Relaxed structures from a DFT study of In on Al's site in Al2O3 (R-3c)

They can include metastable forms, forms that only their symmetry keeps from distorting, and reference structures, such as a clean host or a free molecule. Many lattices were held, and may come from another functional. Learned potentials proposed many of the starting structures, and made any amorphous part.

A supercell with the defect (75 Al, 1 In and 114 O atoms), relaxed in r2SCAN:
190
Lattice="4.7596 10.9917 -4.3321 7.1393 -9.6178 -4.3321 -11.8989 -1.374 -4.3321" pbc="T T T"
Al -0.002 0.001 -11.079
Al -0.001 -2.747 -10.591
Al -2.379 1.372 -10.591
Al 2.38 1.371 -10.589
O -0.916 -4.138 -9.771
O -3.103 -2.865 -9.764
O -0.726 -1.254 -9.765
O -3.309 -0.001 -9.765
O 6.222 0.002 -9.753
O -0.718 1.276 -9.771
O -3.111 -5.388 -9.75
O 1.649 -2.857 -9.749
O 4.032 -1.259 -9.748
O 1.463 -0.001 -9.75
O 4.031 1.263 -9.747
O 1.652 2.849 -9.744
O -3.11 2.857 -9.75
O -0.926 4.119 -9.75
O -3.119 5.377 -9.747
Al -4.761 -5.499 -8.906
Al 0.003 -5.494 -8.909
Al -2.379 -1.374 -8.916
Al 2.383 -1.374 -8.905
Al 7.138 -1.375 -8.906
Al -0.002 2.749 -8.909
Al 4.759 2.746 -8.902
Al -4.761 2.751 -8.905
Al -2.403 6.862 -8.905
Al -4.759 -8.245 -8.422
Al -2.376 -4.135 -8.441
Al 2.389 -4.122 -8.428
Al -4.773 0.003 -8.441
Al 0.01 0.01 -8.441
Al 4.761 0.001 -8.422
Al 9.519 0 -8.425
Al -2.384 4.13 -8.428
Al 2.376 4.1 -8.421
Al -4.763 8.249 -8.419
O -1.575 -2.678 -7.662
O -3.911 -1.418 -7.662
O -1.653 -0.026 -7.662
O -3.836 -9.619 -7.586
O -6.412 -8.356 -7.586
O -1.656 -8.354 -7.579
O -4.032 -6.765 -7.58
O 0.724 -6.757 -7.576
O -6.221 -5.503 -7.588
O -1.459 -5.501 -7.581
O 3.305 -5.489 -7.575
O -4.034 -4.247 -7.588
O 0.746 -4.249 -7.587
O 5.494 -4.231 -7.582
O -6.432 -2.643 -7.587
O 3.117 -2.636 -7.588
O 7.87 -2.637 -7.585
O 0.936 -1.37 -7.588
O 5.683 -1.375 -7.587
O 10.442 -1.374 -7.59
O -6.414 -0.107 -7.581
O 3.116 -0.11 -7.579
O 7.868 -0.112 -7.59
O -4.04 1.495 -7.588
O 0.735 1.486 -7.581
O 5.489 1.487 -7.586
O 10.248 1.486 -7.59
O 3.304 2.743 -7.578
O 8.061 2.746 -7.586
O -6.222 2.753 -7.579
O -1.452 2.77 -7.586
O -4.035 4.018 -7.588
O 0.731 4.005 -7.576
O 5.487 4.011 -7.577
O -6.41 5.609 -7.588
O -1.658 5.606 -7.575
O 3.109 5.596 -7.578
O -3.842 6.873 -7.582
O -6.411 8.134 -7.586
O -1.659 8.133 -7.577
O -4.029 9.731 -7.577
O 0.913 6.847 -7.546
Al -4.804 -2.782 -6.756
Al 0.053 -2.77 -6.756
Al -2.387 1.43 -6.756
Al -7.141 -6.874 -6.742
Al -2.385 -6.873 -6.736
Al 2.373 -6.856 -6.728
Al 4.765 -2.747 -6.742
Al 9.522 -2.747 -6.747
Al -7.139 1.38 -6.736
Al 2.385 1.371 -6.736
Al 7.139 1.371 -6.747
Al -4.762 5.5 -6.742
Al -0.008 5.483 -6.728
Al 4.76 5.492 -6.734
Al -2.383 9.62 -6.734
Al -4.767 -5.504 -6.255
Al -0.006 -5.501 -6.258
Al 4.763 -5.498 -6.256
Al -7.14 -1.366 -6.258
Al 2.39 -1.376 -6.255
Al 7.141 -1.373 -6.259
Al -9.521 2.75 -6.256
Al 0.007 2.745 -6.258
Al 4.763 2.749 -6.256
Al -4.763 2.758 -6.255
Al -2.379 6.873 -6.256
Al 7.136 6.868 -6.256
Al 2.382 -9.606 -6.246
Al 2.369 6.866 -6.246
In -2.379 -1.374 -6.104
O 4.034 -9.729 -5.42
O 1.646 -8.131 -5.404
O 6.411 -8.137 -5.421
O -0.923 -6.873 -5.411
O 3.839 -6.865 -5.41
O -3.115 -5.638 -5.408
O 1.647 -5.613 -5.411
O 6.413 -5.611 -5.415
O -5.546 -4.038 -5.425
O -0.732 -4.004 -5.421
O 4.043 -4.016 -5.414
O -3.418 -2.937 -5.367
O 1.511 -2.784 -5.425
O -8.064 -2.741 -5.411
O 6.221 -2.747 -5.418
O -10.244 -1.481 -5.404
O -5.481 -1.485 -5.42
O -0.507 -1.493 -5.367
O 4.035 -1.488 -5.418
O -7.87 0.114 -5.411
O 1.681 0.122 -5.408
O 6.394 0.114 -5.439
O -3.214 0.307 -5.367
O -10.44 1.373 -5.415
O -5.705 1.395 -5.408
O -0.925 1.368 -5.42
O 3.847 1.38 -5.412
O -7.878 2.641 -5.412
O 1.654 2.637 -5.412
O 6.409 2.641 -5.418
O -3.104 2.7 -5.425
O -5.488 4.238 -5.418
O -0.722 4.232 -5.411
O 4.03 4.233 -5.415
O -3.303 5.509 -5.414
O 1.46 5.491 -5.404
O 6.214 5.495 -5.416
O -0.733 6.757 -5.41
O 4.027 6.761 -5.421
O 1.65 8.358 -5.42
O 6.414 8.353 -5.41
O 3.836 9.616 -5.42
Al 4.76 -8.242 -4.574
Al 2.399 -4.139 -4.573
Al -9.52 0.002 -4.57
Al 4.76 -0.003 -4.578
Al -2.374 4.146 -4.573
Al 2.382 4.122 -4.57
Al 4.761 8.243 -4.574
Al -2.374 -4.182 -4.544
Al -4.814 0.025 -4.543
Al 0.05 0.035 -4.543
Al 2.377 -6.876 -4.087
Al -4.781 -2.782 -4.076
Al 4.755 -2.755 -4.097
Al 0.041 -2.75 -4.076
Al -7.156 1.388 -4.089
Al -2.398 1.41 -4.076
Al 2.401 1.382 -4.089
Al 0.007 5.496 -4.087
Al 4.758 5.497 -4.09
O -1.652 -2.854 -3.272
O -4.025 -1.264 -3.272
O -1.461 -0.004 -3.272
O 3.107 5.384 -3.254
O 3.108 -5.39 -3.25
O 0.926 -4.129 -3.245
O 3.113 -2.865 -3.243
O 0.753 -1.258 -3.214
O -6.227 0.006 -3.246
O 3.306 0.004 -3.245
O -4.046 1.281 -3.214
O 0.74 1.268 -3.246
O -1.646 2.867 -3.244
O 3.112 2.863 -3.246
O 0.923 4.12 -3.245
Al -2.379 -1.374 -2.407
Al 2.395 -1.375 -2.396
Al 0.004 2.75 -2.401
Al 0.009 -0.007 -1.914
